Relaxed structures from a DFT study of the D513 Ni2Al3(11-20) / 7.4 O atoms per nm² / D513 Ni2Al3(11-20) junction

They can include metastable forms and reference structures, such as a clean host or a free molecule. Learned potentials proposed many of the starting structures, and made any amorphous part.

The stack (Al60Ni40O5), relaxed in r2SCAN under constraints:
105
Lattice="8.4748 0 0 2.8852 7.9685 0 0 0 34" pbc="T T F"
Al 6.545 0.737 6.5
Ni 0.538 1.246 6.5
Al 2.84 1.992 6.5
Ni 5.142 2.738 6.5
Al 7.609 3.247 6.5
Al 3.75 4.721 6.5
Ni 6.218 5.231 6.5
Al 8.52 5.976 6.5
Ni 10.822 6.722 6.5
Al 4.815 7.231 6.5
Al 0 0 8.503
Ni 2.302 0.746 8.503
Al 4.769 1.255 8.503
Al 9.385 2.729 8.503
Ni 3.378 3.239 8.503
Al 5.68 3.984 8.503
Ni 7.982 4.73 8.503
Al 1.975 5.239 8.503
Al 6.59 6.713 8.503
Ni 9.058 7.223 8.503
Al 3.745 4.685 10.431
Al 4.841 7.273 10.426
Al 6.551 0.726 10.503
Ni 0.524 1.256 10.504
Al 2.85 1.975 10.488
Ni 5.156 2.727 10.519
Al 7.612 3.26 10.505
Ni 6.182 5.225 10.539
Al 8.508 5.994 10.511
Ni 10.844 6.728 10.545
Al 1.899 5.223 12.413
Ni 4.247 6.011 12.441
Ni 2.325 0.691 12.459
Al 4.81 1.283 12.463
Al 9.311 2.653 12.494
Ni 3.343 3.265 12.503
Al 5.749 3.91 12.538
Al 6.649 6.682 12.451
Al 8.384 0.131 12.571
Ni 8.039 4.719 12.622
Ni 9.028 7.2 12.649
O 8.115 1.618 13.804
Al 2.852 1.956 14.424
Al 3.813 4.634 14.361
Al 4.821 7.293 14.39
Ni 4.242 0.025 14.523
Al 6.594 0.718 14.63
Al 7.499 3.262 14.592
Ni 6.125 5.309 14.571
Ni 5.103 2.702 14.66
Al 8.55 5.959 14.687
O 2.508 5.008 15.529
O 3.635 7.664 15.682
O 1.693 2.313 15.75
Al 9.863 3.936 16.429
Al 8.913 1.253 16.498
Al 4.494 1.387 16.605
Ni 7.72 4.691 16.637
Al 2.705 6.433 16.597
Al 6.569 6.764 16.559
Ni 6.762 2.12 16.713
Al 5.354 4.203 16.714
Ni 8.927 7.361 16.73
O 4.262 5.654 17.426
Ni 3.828 0.153 18.574
Ni 4.838 2.655 18.645
Al 2.452 2.132 18.726
Al 7.165 3.461 18.68
Ni 9.513 4.119 18.719
Al 8.083 6.085 18.725
Al 4.493 7.237 18.664
Al 6.25 0.722 18.751
Ni 8.607 1.357 18.81
Al 3.432 4.646 18.829
Ni 10.476 6.751 18.83
Ni 2.014 0.662 20.678
Al 4.343 1.403 20.706
Ni 6.685 2.16 20.685
Al 5.265 4.133 20.711
Ni 7.711 4.659 20.708
Al 10.005 5.405 20.74
Ni 3.849 6.135 20.718
Al 6.321 6.658 20.714
Al 8.036 0.129 20.824
Al 9.136 2.712 20.774
Ni 3.806 0.162 22.722
Al 6.274 0.671 22.722
Al 2.415 2.146 22.722
Ni 4.882 2.655 22.722
Al 7.184 3.401 22.722
Ni 9.486 4.146 22.722
Al 3.479 4.656 22.722
Al 8.095 6.13 22.722
Ni 10.562 6.639 22.722
Al 4.39 7.385 22.722
Al 8.05 0.153 24.725
Ni 2.042 0.663 24.725
Al 4.344 1.408 24.725
Ni 6.646 2.154 24.725
Al 9.114 2.663 24.725
Al 5.255 4.138 24.725
Ni 7.722 4.647 24.725
Al 10.024 5.393 24.725
Ni 3.851 6.138 24.725
Al 6.319 6.648 24.725

The stack (Al60Ni40O5), relaxed in r2SCAN under constraints:
105
Lattice="8.4748 0 0 2.8852 7.9685 0 0 0 34" pbc="T T F"
Al 6.545 0.737 6.5
Ni 0.538 1.246 6.5
Al 2.84 1.992 6.5
Ni 5.142 2.738 6.5
Al 7.609 3.247 6.5
Al 3.75 4.721 6.5
Ni 6.218 5.231 6.5
Al 8.52 5.976 6.5
Ni 10.822 6.722 6.5
Al 4.815 7.231 6.5
Al 0 0 8.503
Ni 2.302 0.746 8.503
Al 4.769 1.255 8.503
Al 9.385 2.729 8.503
Ni 3.378 3.239 8.503
Al 5.68 3.984 8.503
Ni 7.982 4.73 8.503
Al 1.975 5.239 8.503
Al 6.59 6.713 8.503
Ni 9.058 7.223 8.503
Al 7.621 3.282 10.449
Al 6.52 0.708 10.469
Ni 0.504 1.249 10.526
Al 2.837 1.97 10.474
Al 3.722 4.693 10.505
Ni 6.227 5.239 10.513
Al 8.585 5.924 10.499
Ni 10.837 6.72 10.515
Al 4.773 7.207 10.471
Ni 5.173 2.773 10.588
Al 6.717 6.801 12.247
Al 9.4 2.714 12.442
Al 8.451 0.006 12.523
Ni 2.306 0.651 12.488
Al 4.697 1.311 12.451
Ni 3.236 3.179 12.5
Al 2.022 5.312 12.507
Ni 6.992 2.084 12.551
Al 5.583 4.178 12.593
Ni 8.007 4.717 12.553
Ni 9.022 7.31 12.609
O 4.958 5.158 13.991
Al 4.66 6.937 14.283
Ni 8.912 1.382 14.469
Al 7.618 3.369 14.548
Ni 1.494 4.05 14.466
Al 6.558 0.802 14.603
Al 2.763 1.5 14.622
Al 8.465 6.007 14.616
Ni 10.755 6.79 14.612
Al 3.781 4.163 14.955
O 4.037 2.382 15.461
O 5.699 7.807 15.521
O 7.043 5.576 15.651
O 4.461 4.761 16.515
Al 0.213 0.16 16.57
Ni 7.263 2.197 16.639
Al 9.516 2.964 16.586
Al 10.38 5.526 16.591
Al 6.83 7.039 16.702
Ni 9.178 7.673 16.711
Al 4.999 1.704 16.794
Al 6.236 4.382 16.754
Al 4.072 4.934 18.35
Ni 0.759 1.547 18.559
Al 8.727 6.211 18.639
Ni 2.572 6.895 18.597
Ni 4.464 0.266 18.729
Al 3.061 2.245 18.665
Ni 1.715 4.253 18.689
Al 6.851 0.977 18.766
Ni 5.432 2.94 18.788
Al 7.797 3.538 18.774
Ni 6.431 5.609 18.807
Al 4.943 7.462 18.84
Ni 3.568 3.53 20.649
Al 0.211 0.302 20.697
Ni 2.555 1.005 20.678
Al 5.88 4.294 20.725
Ni 8.264 4.996 20.675
Al 2.254 5.558 20.721
Ni 9.261 7.496 20.66
Al 5.017 1.57 20.784
Al 1.152 2.974 20.758
Al 6.828 6.97 20.811
Al 6.779 1.014 22.708
Ni 0.771 1.523 22.708
Al 3.073 2.269 22.708
Ni 5.375 3.015 22.708
Al 7.843 3.524 22.708
Al 3.984 4.998 22.708
Ni 6.451 5.508 22.708
Al 8.753 6.253 22.708
Ni 2.58 6.999 22.708
Al 5.048 7.508 22.708
Al 0.233 0.277 24.711
Ni 2.535 1.023 24.711
Al 5.003 1.532 24.711
Al 1.144 3.006 24.711
Ni 3.611 3.515 24.711
Al 5.913 4.261 24.711
Ni 8.215 5.007 24.711
Al 2.208 5.516 24.711
Al 6.824 6.99 24.711
Ni 9.291 7.5 24.711

The stack (Al60Ni40O5), relaxed in r2SCAN under constraints:
105
Lattice="8.4748 0 0 2.8852 7.9685 0 0 0 34" pbc="T T F"
Al 6.545 0.737 6.5
Ni 0.538 1.246 6.5
Al 2.84 1.992 6.5
Ni 5.142 2.738 6.5
Al 7.609 3.247 6.5
Al 3.75 4.721 6.5
Ni 6.218 5.231 6.5
Al 8.52 5.976 6.5
Ni 10.822 6.722 6.5
Al 4.815 7.231 6.5
Al 0 0 8.503
Ni 2.302 0.746 8.503
Al 4.769 1.255 8.503
Al 9.385 2.729 8.503
Ni 3.378 3.239 8.503
Al 5.68 3.984 8.503
Ni 7.982 4.73 8.503
Al 1.975 5.239 8.503
Al 6.59 6.713 8.503
Ni 9.058 7.223 8.503
Al 3.725 4.696 10.449
Al 4.82 7.262 10.432
Al 6.548 0.727 10.487
Ni 0.517 1.253 10.538
Al 2.84 1.986 10.494
Ni 5.145 2.737 10.488
Al 7.599 3.248 10.476
Ni 6.181 5.225 10.527
Al 8.528 5.971 10.491
Ni 10.856 6.723 10.592
Al 4.797 1.298 12.411
Al 9.409 2.756 12.418
Al 6.635 6.714 12.404
Ni 2.279 0.685 12.497
Ni 3.413 3.327 12.493
Al 5.745 3.918 12.513
Ni 8.007 4.723 12.523
Ni 4.317 5.969 12.487
Ni 8.984 7.258 12.503
Al 8.423 0.021 12.635
Al 1.925 5.27 12.63
Al 2.812 2.017 14.337
Ni 4.221 0.005 14.456
Al 6.592 0.636 14.54
Ni 5.162 2.64 14.507
Al 7.495 3.35 14.501
Ni 6.121 5.381 14.471
Al 8.608 5.937 14.546
Al 4.642 7.39 14.544
Al 3.715 4.678 14.574
O 8.461 0.092 14.656
O 1.965 5.272 14.725
O 2.202 2.24 15.967
Al 8.285 0.088 16.541
Al 4.224 1.51 16.512
Al 5.368 4.066 16.525
O 3.631 4.794 16.525
Ni 7.74 4.8 16.545
Al 6.347 6.825 16.51
O 4.483 7.369 16.455
Ni 6.776 2.059 16.576
Al 10.26 5.357 16.571
Ni 8.745 7.413 16.596
Al 9.131 2.776 16.655
Al 4.47 7.491 18.426
Ni 3.899 0.212 18.545
Al 3.471 4.682 18.514
Al 6.261 0.729 18.643
Ni 8.563 1.483 18.625
Ni 4.879 2.685 18.551
Al 7.117 3.549 18.557
Ni 9.484 4.171 18.562
Al 8.093 6.159 18.634
Ni 10.567 6.752 18.552
Al 2.494 2.213 18.686
Ni 2.025 0.718 20.52
Ni 6.7 2.219 20.535
Ni 3.897 6.19 20.454
Al 8.051 0.166 20.636
Al 4.383 1.436 20.595
Al 9.123 2.755 20.649
Al 5.261 4.189 20.552
Ni 7.729 4.717 20.569
Al 10.045 5.461 20.564
Al 6.327 6.709 20.563
Ni 3.822 0.219 22.56
Al 6.289 0.728 22.56
Al 2.43 2.202 22.56
Ni 4.898 2.712 22.56
Al 7.2 3.457 22.56
Ni 9.502 4.203 22.56
Al 3.495 4.713 22.56
Al 8.11 6.187 22.56
Ni 10.578 6.696 22.56
Al 4.405 7.442 22.56
Al 8.065 0.21 24.563
Ni 2.058 0.72 24.563
Al 4.36 1.465 24.563
Ni 6.662 2.211 24.563
Al 9.129 2.72 24.563
Al 5.27 4.195 24.563
Ni 7.738 4.704 24.563
Al 10.04 5.45 24.563
Ni 3.867 6.195 24.563
Al 6.335 6.705 24.563

The stack (Al60Ni40O5), relaxed in r2SCAN under constraints:
105
Lattice="8.4748 0 0 2.8852 7.9685 0 0 0 34" pbc="T T F"
Al 6.545 0.737 6.5
Ni 0.538 1.246 6.5
Al 2.84 1.992 6.5
Ni 5.142 2.738 6.5
Al 7.609 3.247 6.5
Al 3.75 4.721 6.5
Ni 6.218 5.231 6.5
Al 8.52 5.976 6.5
Ni 10.822 6.722 6.5
Al 4.815 7.231 6.5
Al 0 0 8.503
Ni 2.302 0.746 8.503
Al 4.769 1.255 8.503
Al 9.385 2.729 8.503
Ni 3.378 3.239 8.503
Al 5.68 3.984 8.503
Ni 7.982 4.73 8.503
Al 1.975 5.239 8.503
Al 6.59 6.713 8.503
Ni 9.058 7.223 8.503
Al 6.541 0.696 10.42
Ni 0.5 1.242 10.534
Al 2.826 2.021 10.486
Ni 5.178 2.738 10.534
Al 7.618 3.281 10.453
Al 3.759 4.728 10.523
Ni 6.214 5.241 10.517
Al 8.515 5.992 10.524
Ni 10.826 6.7 10.495
Al 4.841 7.248 10.493
Al 4.698 1.252 12.411
Al 9.418 2.738 12.449
Ni 2.309 0.783 12.505
Ni 7.113 1.868 12.458
Ni 3.389 3.273 12.519
Ni 7.99 4.709 12.503
Al 1.931 5.226 12.539
Al 6.567 6.714 12.524
Al 3.016 7.76 12.5
Al 5.694 3.948 12.564
Ni 9.061 7.321 12.568
Al 3.987 4.957 14.305
Ni 8.829 1.157 14.365
Al 2.703 2.209 14.509
Al 7.619 3.264 14.488
Ni 6.361 5.314 14.472
Ni 10.78 6.68 14.547
Al 8.564 5.943 14.575
Al 6.542 0.711 14.664
Al 5.085 7.521 14.746
O 3.389 0.846 15.447
O 5.685 2.044 15.585
O 1.983 3.195 15.796
O 4.043 4.397 16.031
Al 2.251 4.869 16.44
Al 9.078 2.377 16.565
Al 5.573 3.621 16.554
Ni 7.829 4.461 16.609
O 4.809 7.069 16.629
Al 3.021 7.713 16.574
Al 4.69 0.987 16.673
Al 6.515 6.351 16.683
Ni 9.084 6.922 16.667
Ni 0.493 1.074 18.647
Al 2.786 1.75 18.629
Al 8.467 5.669 18.635
Ni 2.314 6.329 18.606
Al 4.725 6.983 18.562
Al 6.617 0.45 18.682
Ni 5.061 2.392 18.701
Al 7.472 2.986 18.677
Ni 1.367 3.733 18.733
Ni 6.151 4.97 18.696
Ni 7.168 7.701 18.715
Al 3.786 4.45 18.823
Ni 2.293 0.446 20.613
Ni 8.982 6.949 20.637
Al 2.854 7.667 20.648
Al 9.312 2.401 20.74
Ni 3.285 2.963 20.682
Al 5.649 3.67 20.701
Ni 7.962 4.43 20.66
Al 6.519 6.382 20.717
Al 4.737 1 20.757
Al 1.91 4.985 20.762
Al 6.498 0.449 22.683
Ni 0.491 0.958 22.683
Al 2.793 1.704 22.683
Ni 5.095 2.449 22.683
Al 7.563 2.959 22.683
Al 3.704 4.433 22.683
Ni 6.171 4.942 22.683
Al 8.473 5.688 22.683
Ni 10.775 6.434 22.683
Al 4.768 6.943 22.683
Ni 2.255 0.457 24.686
Al 4.723 0.967 24.686
Al 9.338 2.441 24.686
Ni 3.331 2.95 24.686
Al 5.633 3.696 24.686
Ni 7.935 4.442 24.686
Al 1.928 4.951 24.686
Al 6.544 6.425 24.686
Ni 9.011 6.934 24.686
Al 2.838 7.68 24.686

One of the parted halves (Al33Ni21O5), relaxed in r2SCAN with the first 20 atoms held:
59
Lattice="8.4748 0 0 2.8852 7.9685 0 0 0 34" pbc="T T F"
Al 6.545 0.737 6.5
Ni 0.538 1.246 6.5
Al 2.84 1.992 6.5
Ni 5.142 2.738 6.5
Al 7.609 3.247 6.5
Al 3.75 4.721 6.5
Ni 6.218 5.231 6.5
Al 8.52 5.976 6.5
Ni 10.822 6.722 6.5
Al 4.815 7.231 6.5
Al 0 0 8.503
Ni 2.302 0.746 8.503
Al 4.769 1.255 8.503
Al 9.385 2.729 8.503
Ni 3.378 3.239 8.503
Al 5.68 3.984 8.503
Ni 7.982 4.73 8.503
Al 1.975 5.239 8.503
Al 6.59 6.713 8.503
Ni 9.058 7.223 8.503
Al 6.563 0.69 10.426
Al 4.797 7.284 10.441
Al 2.786 2.026 10.51
Ni 5.166 2.721 10.48
Al 7.645 3.301 10.47
Al 3.722 4.681 10.462
Ni 6.189 5.255 10.479
Al 8.559 5.945 10.52
Ni 0.489 1.258 10.595
Ni 10.866 6.712 10.592
Al 4.709 1.252 12.286
Al 6.651 6.704 12.309
Al 5.689 3.989 12.408
Ni 7.088 1.986 12.47
Al 9.435 2.719 12.537
Al 1.92 5.239 12.514
Ni 4.247 6.008 12.519
Ni 2.277 0.697 12.603
Ni 3.333 3.298 12.556
Ni 9.047 7.248 12.571
Al 8.462 0.007 12.69
Ni 8.055 4.673 12.664
Ni 4.236 0.033 14.221
Ni 5.18 2.553 14.205
Ni 6.146 5.406 14.223
Al 6.497 0.698 14.616
Al 3.023 1.935 14.583
Al 4.067 4.545 14.567
Al 7.234 3.422 14.672
Al 8.255 6.106 14.717
Al 4.953 7.273 14.686
Al 8.868 1.41 15.762
Al 10.756 6.662 15.782
O 2.928 4.943 15.873
O 1.994 2.324 15.983
O 8.258 3.124 16.118
Al 9.84 4.024 16.064
O 3.785 7.647 16.081
O 9.207 5.724 16.201

One of the parted halves (Al27Ni19), relaxed in r2SCAN with the first 20 atoms held:
46
Lattice="8.4748 0 0 2.8852 7.9685 0 0 0 34" pbc="T T F"
Al 6.478 0.709 22.803
Ni 8.78 1.455 22.803
Al 2.773 1.964 22.803
Al 7.389 3.438 22.803
Ni 9.857 3.947 22.803
Al 3.684 4.693 22.803
Ni 5.986 5.439 22.803
Al 8.453 5.948 22.803
Al 4.594 7.422 22.803
Ni 7.062 7.932 22.803
Al 4.549 1.446 24.806
Ni 7.017 1.955 24.806
Al 9.318 2.701 24.806
Ni 3.146 3.447 24.806
Al 5.613 3.956 24.806
Al 10.229 5.43 24.806
Ni 4.222 5.94 24.806
Al 6.524 6.685 24.806
Ni 8.826 7.431 24.806
Al 11.293 7.94 24.806
Al 6.561 6.7 16.723
Al 4.919 1.243 16.75
Al 5.894 4.007 16.767
Ni 7.136 2.038 16.96
Ni 4.143 0.008 18.712
Al 3.669 4.704 18.655
Ni 5.999 5.439 18.718
Al 6.548 0.636 18.773
Ni 8.811 1.437 18.791
Al 2.697 1.996 18.751
Ni 5.052 2.701 18.802
Al 8.448 5.966 18.821
Al 4.588 7.435 18.798
Al 7.499 3.455 18.868
Ni 9.846 4.014 18.883
Ni 10.771 6.63 18.991
Al 4.533 1.406 20.831
Ni 6.967 1.978 20.79
Al 9.336 2.679 20.804
Ni 3.201 3.434 20.772
Al 5.621 4.002 20.836
Ni 4.196 5.946 20.775
Al 6.516 6.693 20.787
Ni 8.846 7.423 20.803
Al 8.423 0.029 20.861
Al 10.218 5.376 20.892

One of the parted halves (Al30Ni21), relaxed in r2SCAN with the first 20 atoms held:
51
Lattice="8.4748 0 0 2.8852 7.9685 0 0 0 34" pbc="T T F"
Al 6.545 0.737 6.5
Ni 0.538 1.246 6.5
Al 2.84 1.992 6.5
Ni 5.142 2.738 6.5
Al 7.609 3.247 6.5
Al 3.75 4.721 6.5
Ni 6.218 5.231 6.5
Al 8.52 5.976 6.5
Ni 10.822 6.722 6.5
Al 4.815 7.231 6.5
Al 0 0 8.503
Ni 2.302 0.746 8.503
Al 4.769 1.255 8.503
Al 9.385 2.729 8.503
Ni 3.378 3.239 8.503
Al 5.68 3.984 8.503
Ni 7.982 4.73 8.503
Al 1.975 5.239 8.503
Al 6.59 6.713 8.503
Ni 9.058 7.223 8.503
Al 6.535 0.69 10.434
Al 7.628 3.292 10.439
Al 3.732 4.676 10.438
Al 4.825 7.278 10.434
Al 2.834 1.994 10.509
Ni 5.175 2.721 10.515
Ni 6.186 5.247 10.514
Al 8.526 5.974 10.509
Ni 0.504 1.254 10.569
Ni 10.856 6.714 10.568
Al 4.721 1.294 12.449
Ni 7.106 1.984 12.415
Ni 4.254 5.984 12.414
Al 6.64 6.674 12.449
Ni 2.311 0.696 12.539
Al 9.443 2.712 12.524
Ni 3.337 3.313 12.537
Al 5.68 3.984 12.521
Ni 8.024 4.656 12.537
Al 1.918 5.256 12.524
Ni 9.05 7.272 12.537
Al 0.001 -0.001 12.667
Ni 7.123 7.968 14.417
Al 6.535 0.695 14.528
Ni 5.181 2.647 14.465
Al 7.487 3.308 14.544
Al 3.876 4.659 14.545
Ni 6.182 5.321 14.465
Al 4.826 7.271 14.528
Al 2.895 1.982 14.553
Al 8.469 5.986 14.552

One of the parted halves (Al30Ni19O5), relaxed in r2SCAN with the first 20 atoms held:
54
Lattice="8.4748 0 0 2.8852 7.9685 0 0 0 34" pbc="T T F"
Al 6.478 0.709 22.803
Ni 8.78 1.455 22.803
Al 2.773 1.964 22.803
Al 7.389 3.438 22.803
Ni 9.857 3.947 22.803
Al 3.684 4.693 22.803
Ni 5.986 5.439 22.803
Al 8.453 5.948 22.803
Al 4.594 7.422 22.803
Ni 7.062 7.932 22.803
Al 4.549 1.446 24.806
Ni 7.017 1.955 24.806
Al 9.318 2.701 24.806
Ni 3.146 3.447 24.806
Al 5.613 3.956 24.806
Al 10.229 5.43 24.806
Ni 4.222 5.94 24.806
Al 6.524 6.685 24.806
Ni 8.826 7.431 24.806
Al 11.293 7.94 24.806
O 1.542 2.571 15.638
O 6.035 5.466 15.739
O 4.043 7.576 16.065
O 9.63 5.723 16.324
Al 0.629 1.336 16.413
Al 1.786 4.009 16.529
Al 5.287 4.134 16.547
O 3.501 4.714 16.474
Al 5.822 6.999 16.479
Al 4.822 1.234 16.636
Al 2.792 6.431 16.726
Ni 6.887 2.202 17.016
Al 8.657 5.978 17.97
Ni 6.969 7.862 18.481
Al 6.476 0.622 18.727
Al 3.654 4.711 18.726
Ni 8.739 1.469 18.783
Al 2.71 1.993 18.776
Ni 5.104 2.769 18.779
Ni 6.007 5.465 18.751
Al 7.5 3.589 18.901
Ni 9.848 3.981 18.907
Ni 10.783 6.678 19.041
Al 4.59 7.461 18.969
Ni 6.959 1.987 20.746
Al 4.541 1.385 20.792
Al 9.321 2.668 20.824
Ni 3.2 3.418 20.767
Al 5.618 4.006 20.845
Ni 4.194 5.949 20.815
Al 6.59 6.645 20.757
Ni 8.872 7.426 20.797
Al 8.386 0.035 20.919
Al 10.156 5.358 20.875

One of the parted halves (Al30Ni21O), relaxed in r2SCAN with the first 20 atoms held:
52
Lattice="8.4748 0 0 2.8852 7.9685 0 0 0 34" pbc="T T F"
Al 6.545 0.737 6.5
Ni 0.538 1.246 6.5
Al 2.84 1.992 6.5
Ni 5.142 2.738 6.5
Al 7.609 3.247 6.5
Al 3.75 4.721 6.5
Ni 6.218 5.231 6.5
Al 8.52 5.976 6.5
Ni 10.822 6.722 6.5
Al 4.815 7.231 6.5
Al 0 0 8.503
Ni 2.302 0.746 8.503
Al 4.769 1.255 8.503
Al 9.385 2.729 8.503
Ni 3.378 3.239 8.503
Al 5.68 3.984 8.503
Ni 7.982 4.73 8.503
Al 1.975 5.239 8.503
Al 6.59 6.713 8.503
Ni 9.058 7.223 8.503
Al 6.53 0.686 10.428
Al 7.621 3.29 10.424
Al 4.816 7.267 10.419
Al 2.837 1.991 10.501
Ni 5.168 2.728 10.509
Al 3.714 4.674 10.462
Ni 6.186 5.244 10.518
Al 8.543 5.963 10.518
Ni 0.504 1.254 10.555
Ni 10.86 6.712 10.591
Ni 7.089 2.004 12.381
Ni 4.28 5.996 12.431
Al 6.663 6.677 12.426
Ni 2.316 0.679 12.494
Al 4.724 1.293 12.45
Al 9.444 2.72 12.5
Ni 3.341 3.299 12.524
Al 5.652 3.994 12.52
Ni 7.999 4.66 12.547
Ni 9.041 7.282 12.515
Al 8.473 0.026 12.665
Al 1.927 5.263 12.682
Ni 7.22 7.858 14.425
Al 6.523 0.775 14.49
Al 2.935 1.877 14.512
Ni 5.105 2.738 14.481
Al 7.439 3.29 14.513
Ni 6.183 5.325 14.469
Al 4.888 7.296 14.507
Al 3.676 4.731 14.595
Al 8.694 5.895 14.593
O 1.945 5.308 14.701

One of the parted halves (Al30Ni19O4), relaxed in r2SCAN with the first 20 atoms held:
53
Lattice="8.4748 0 0 2.8852 7.9685 0 0 0 34" pbc="T T F"
Al 6.478 0.709 22.803
Ni 8.78 1.455 22.803
Al 2.773 1.964 22.803
Al 7.389 3.438 22.803
Ni 9.857 3.947 22.803
Al 3.684 4.693 22.803
Ni 5.986 5.439 22.803
Al 8.453 5.948 22.803
Al 4.594 7.422 22.803
Ni 7.062 7.932 22.803
Al 4.549 1.446 24.806
Ni 7.017 1.955 24.806
Al 9.318 2.701 24.806
Ni 3.146 3.447 24.806
Al 5.613 3.956 24.806
Al 10.229 5.43 24.806
Ni 4.222 5.94 24.806
Al 6.524 6.685 24.806
Ni 8.826 7.431 24.806
Al 11.293 7.94 24.806
O 1.479 2.582 15.579
O 4.038 7.604 16.054
O 3.517 4.724 16.171
O 9.648 5.73 16.323
Al 0.577 1.363 16.387
Al 1.837 4.01 16.443
Al 4.805 1.175 16.621
Al 5.823 7.168 16.601
Al 5.171 4.074 16.675
Al 2.854 6.381 16.702
Ni 6.829 2.246 16.989
Al 8.675 5.979 17.951
Ni 6.023 5.511 18.425
Ni 7.019 7.935 18.639
Al 6.508 0.632 18.699
Al 2.708 2.011 18.75
Ni 8.743 1.484 18.767
Ni 5.069 2.719 18.825
Al 7.497 3.604 18.888
Ni 9.871 3.985 18.866
Al 3.682 4.724 18.858
Ni 10.803 6.673 19.029
Al 4.608 7.481 19.032
Ni 6.953 2 20.733
Al 6.61 6.587 20.709
Al 4.511 1.362 20.81
Al 9.316 2.68 20.81
Ni 3.191 3.411 20.802
Ni 4.205 5.965 20.845
Ni 8.87 7.431 20.785
Al 8.371 0.041 20.917
Al 5.599 3.99 20.855
Al 10.138 5.353 20.857

One of the parted halves (Al32Ni21O4), relaxed in r2SCAN with the first 20 atoms held:
57
Lattice="8.4748 0 0 2.8852 7.9685 0 0 0 34" pbc="T T F"
Al 6.545 0.737 6.5
Ni 0.538 1.246 6.5
Al 2.84 1.992 6.5
Ni 5.142 2.738 6.5
Al 7.609 3.247 6.5
Al 3.75 4.721 6.5
Ni 6.218 5.231 6.5
Al 8.52 5.976 6.5
Ni 10.822 6.722 6.5
Al 4.815 7.231 6.5
Al 0 0 8.503
Ni 2.302 0.746 8.503
Al 4.769 1.255 8.503
Al 9.385 2.729 8.503
Ni 3.378 3.239 8.503
Al 5.68 3.984 8.503
Ni 7.982 4.73 8.503
Al 1.975 5.239 8.503
Al 6.59 6.713 8.503
Ni 9.058 7.223 8.503
Al 4.791 7.277 10.419
Al 6.554 0.69 10.463
Al 2.825 2.003 10.521
Ni 5.173 2.725 10.498
Al 7.639 3.287 10.473
Al 3.716 4.662 10.465
Ni 6.182 5.235 10.484
Al 8.567 5.94 10.497
Ni 0.495 1.261 10.591
Ni 10.867 6.711 10.578
Al 6.654 6.723 12.257
Al 4.739 1.293 12.372
Ni 4.264 5.968 12.449
Ni 2.312 0.719 12.537
Al 9.461 2.733 12.513
Al 5.703 3.973 12.455
Al 1.924 5.255 12.519
Ni 7.156 1.981 12.561
Ni 8.034 4.695 12.565
Ni 9.041 7.25 12.562
Ni 3.336 3.301 12.683
Al 2.892 7.954 12.676
Ni 6.182 5.47 14.208
Ni 7.091 7.9 14.204
Ni 5.276 2.586 14.364
Al 6.439 0.616 14.645
Al 7.397 3.489 14.642
Al 4.091 4.6 14.623
Al 4.849 7.337 14.552
Al 3.049 1.848 14.705
Al 8.42 6.047 14.817
O 8.588 4.41 15.769
O 9.62 7.15 15.81
Al 2.853 6.814 15.947
O 2.922 5.021 16.041
O 2.056 2.199 16.106
Al 1.683 3.814 16.064

One of the parted halves (Al28Ni19O), relaxed in r2SCAN with the first 20 atoms held:
48
Lattice="8.4748 0 0 2.8852 7.9685 0 0 0 34" pbc="T T F"
Al 6.478 0.709 22.803
Ni 8.78 1.455 22.803
Al 2.773 1.964 22.803
Al 7.389 3.438 22.803
Ni 9.857 3.947 22.803
Al 3.684 4.693 22.803
Ni 5.986 5.439 22.803
Al 8.453 5.948 22.803
Al 4.594 7.422 22.803
Ni 7.062 7.932 22.803
Al 4.549 1.446 24.806
Ni 7.017 1.955 24.806
Al 9.318 2.701 24.806
Ni 3.146 3.447 24.806
Al 5.613 3.956 24.806
Al 10.229 5.43 24.806
Ni 4.222 5.94 24.806
Al 6.524 6.685 24.806
Ni 8.826 7.431 24.806
Al 11.293 7.94 24.806
O 4.386 7.476 16.021
Al 4.914 1.19 16.71
Al 5.867 6.913 16.71
Al 0.12 0.126 16.838
Al 5.838 4.012 16.779
Ni 7.069 1.993 16.96
Al 3.666 4.737 18.648
Al 2.706 2.027 18.721
Ni 5.989 5.469 18.68
Al 8.446 5.986 18.743
Ni 6.985 7.967 18.658
Al 6.49 0.663 18.79
Ni 8.792 1.428 18.82
Ni 5.08 2.71 18.802
Al 7.501 3.471 18.852
Ni 9.846 4.032 18.862
Ni 10.787 6.696 18.936
Al 4.637 7.503 19.086
Al 4.51 1.391 20.816
Ni 6.976 1.982 20.785
Al 9.342 2.69 20.805
Ni 3.211 3.441 20.75
Al 5.62 3.997 20.83
Ni 4.186 5.939 20.803
Al 6.565 6.639 20.788
Ni 8.846 7.415 20.78
Al 8.366 0.013 20.917
Al 10.203 5.367 20.861

One of the parted halves (Al29Ni21), relaxed in r2SCAN with the first 20 atoms held:
50
Lattice="8.4748 0 0 2.8852 7.9685 0 0 0 34" pbc="T T F"
Al 6.545 0.737 6.5
Ni 0.538 1.246 6.5
Al 2.84 1.992 6.5
Ni 5.142 2.738 6.5
Al 7.609 3.247 6.5
Al 3.75 4.721 6.5
Ni 6.218 5.231 6.5
Al 8.52 5.976 6.5
Ni 10.822 6.722 6.5
Al 4.815 7.231 6.5
Al 0 0 8.503
Ni 2.302 0.746 8.503
Al 4.769 1.255 8.503
Al 9.385 2.729 8.503
Ni 3.378 3.239 8.503
Al 5.68 3.984 8.503
Ni 7.982 4.73 8.503
Al 1.975 5.239 8.503
Al 6.59 6.713 8.503
Ni 9.058 7.223 8.503
Al 6.534 0.679 10.434
Al 3.735 4.674 10.44
Al 4.828 7.28 10.439
Al 2.828 2.005 10.515
Ni 5.175 2.723 10.502
Al 7.644 3.305 10.453
Ni 6.189 5.246 10.512
Al 8.531 5.969 10.51
Ni 0.501 1.255 10.572
Ni 10.857 6.712 10.557
Al 4.716 1.286 12.419
Ni 7.097 1.974 12.384
Ni 4.251 5.973 12.413
Ni 2.3 0.688 12.526
Al 9.447 2.715 12.549
Al 5.702 3.98 12.501
Al 1.907 5.262 12.518
Al 6.661 6.662 12.455
Ni 9.031 7.257 12.531
Ni 3.349 3.332 12.576
Ni 8.041 4.671 12.556
Al 11.352 7.95 12.665
Ni 4.276 0.002 14.369
Ni 5.231 2.597 14.44
Ni 6.258 5.302 14.429
Al 6.565 0.639 14.49
Al 7.522 3.283 14.49
Al 4.867 7.254 14.518
Al 2.937 1.938 14.553
Al 4.012 4.641 14.55
